Relaxed surfaces of Pt3Ni2Pd4 (I4/mmm)

Miller indices refer to the conventional cell with roughly a = 2.7 Å, c = 34.3 Å. A slab's termination, or an adsorbate's site, needn't be the most stable one. Unless it was free, the lattice is the bulk crystal's, which may come from another functional.

A (001) slab (2 Ni, 4 Pd and 3 Pt atoms, net moment 4.2 μB), relaxed in r2SCAN:
9
Lattice="2.7389 0 0 0 2.7389 0 0 0 29.3095" pbc="T T F"
Pd 0 0 7.174
Pd 1.369 1.369 9.143
Pt 0 0 11.158
Ni 1.369 1.369 12.881
Pt 0 0 14.655
Ni 1.369 1.369 16.429
Pt 0 0 18.152
Pd 1.369 1.369 20.166
Pd 0 0 22.135

A (109) slab (10 Ni, 20 Pd and 15 Pt atoms, net moment 23.6 μB), relaxed in r2SCAN:
45
Lattice="2.7389 0 0 -1.3694 21.0093 0 0 0 23.4896" pbc="T T F"
Pt 0 2.82 7.249
Pd 1.369 5.235 7.204
Pd 0 7.671 7.217
Ni 1.369 0.62 7.318
Pd 1.369 10.098 7.255
Pd 0 12.554 7.339
Pt 1.369 19.422 7.404
Pt 1.369 14.98 7.461
Ni 0 17.137 7.45
Pt 0 1.256 9.46
Pd 1.369 3.699 9.505
Pd 0 6.092 9.477
Pd 1.369 8.49 9.484
Pd 0 10.893 9.545
Ni 0 20.037 9.503
Ni 0 15.531 9.568
Pt 1.369 17.786 9.592
Pt 1.369 13.301 9.667
Pt 1.369 20.64 11.614
Pd 1.369 2.082 11.739
Pd 1.369 6.879 11.732
Pt 1.369 16.189 11.745
Ni 0 18.439 11.725
Pd 0 4.49 11.757
Pd 0 9.287 11.751
Ni 0 13.94 11.765
Pt 1.369 11.738 11.876
Pt 1.369 19.077 13.823
Pd 1.369 0.476 13.944
Pt 1.369 14.592 13.898
Ni 0 16.847 13.921
Pd 0 2.879 14.006
Pd 1.369 5.277 14.013
Pd 0 7.67 13.985
Pt 1.369 10.113 14.03
Ni 0 12.342 13.987
Ni 0 15.241 16.039
Pt 1.369 17.399 16.028
Pt 1.369 12.956 16.086
Pd 0 1.271 16.234
Pt 1.369 8.549 16.24
Ni 0 10.749 16.172
Pd 0 19.824 16.15
Pd 1.369 3.698 16.273
Pd 0 6.134 16.286

A (107) slab (10 Ni, 20 Pd and 15 Pt atoms, net moment 23.5 μB), relaxed in r2SCAN:
45
Lattice="2.7389 0 0 -1.3694 19.529 0 0 0 25.9922" pbc="T T F"
Pd 0 6.355 7.159
Pd 1.369 3.986 7.349
Pt 0 1.648 7.668
Ni 0 19.026 8.002
Pt 1.369 16.866 8.339
Ni 0 14.627 8.63
Pt 1.369 12.495 8.863
Pd 0 10.098 8.974
Pd 1.369 7.692 9.11
Pd 0 5.214 9.513
Pd 1.369 2.807 9.813
Pt 0 0.384 10.059
Ni 0 17.717 10.362
Pt 1.369 15.499 10.694
Ni 0 13.255 10.905
Pt 1.369 11.044 11.227
Pd 0 8.636 11.348
Pd 1.369 6.275 11.618
Pd 0 3.887 11.925
Pd 1.369 1.476 12.223
Pt 1.369 18.56 12.397
Ni 0 16.387 12.747
Pt 1.369 14.151 12.996
Ni 0 11.916 13.245
Pt 1.369 9.743 13.595
Pd 0 7.298 13.769
Pd 1.369 4.887 14.067
Pd 0 2.499 14.374
Pd 1.369 0.138 14.645
Pt 1.369 17.259 14.765
Ni 0 15.048 15.088
Pt 1.369 12.804 15.298
Ni 0 10.586 15.63
Pt 1.369 8.389 15.933
Pd 0 5.966 16.179
Pd 1.369 3.56 16.479
Pd 0 1.082 16.882
Pd 0 18.205 17.019
Pt 1.369 15.807 17.129
Ni 0 13.676 17.362
Pt 1.369 11.437 17.654
Ni 0 9.277 17.99
Pt 1.369 7.126 18.324
Pd 0 4.788 18.643
Pd 1.369 2.419 18.833

A (105) slab (10 Ni, 20 Pd and 15 Pt atoms, net moment 23.2 μB), relaxed in r2SCAN:
45
Lattice="2.7389 0 0 -1.3694 18.3405 0 0 0 27.0518" pbc="T T F"
Pt 1.369 9.9 7.314
Pd 0 7.547 7.668
Ni 0 15.204 8.074
Pd 1.369 5.232 8.174
Pt 1.369 13.107 8.472
Pd 0 2.899 8.685
Ni 0 10.999 9.13
Pd 1.369 0.563 9.175
Pt 1.369 16.598 9.653
Pt 1.369 8.858 9.773
Pd 0 6.499 10.243
Ni 0 14.339 10.338
Pd 1.369 4.188 10.733
Pt 1.369 12.131 11.025
Pd 0 1.862 11.233
Ni 0 9.996 11.639
Pd 0 17.85 11.738
Pt 1.369 15.453 12.226
Pt 1.369 7.883 12.264
Pd 0 5.508 12.791
Ni 0 13.363 12.891
Pd 1.369 3.168 13.271
Pt 1.369 11.183 13.526
Pd 0 0.857 13.78
Ni 0 9.003 14.16
Pd 0 16.857 14.261
Pt 1.369 6.913 14.826
Pt 1.369 14.483 14.787
Pd 0 4.516 15.314
Ni 0 12.37 15.413
Pd 1.369 2.163 15.819
Pt 1.369 10.235 16.027
Pd 1.369 18.178 16.319
Ni 0 8.027 16.713
Pd 0 15.867 16.809
Pt 1.369 13.508 17.279
Pt 1.369 5.768 17.399
Pd 0 3.463 17.877
Ni 0 11.367 17.922
Pd 1.369 1.126 18.366
Pt 1.369 9.259 18.58
Pd 1.369 17.134 18.878
Ni 0 7.162 18.977
Pd 0 14.819 19.384
Pt 1.369 12.466 19.738
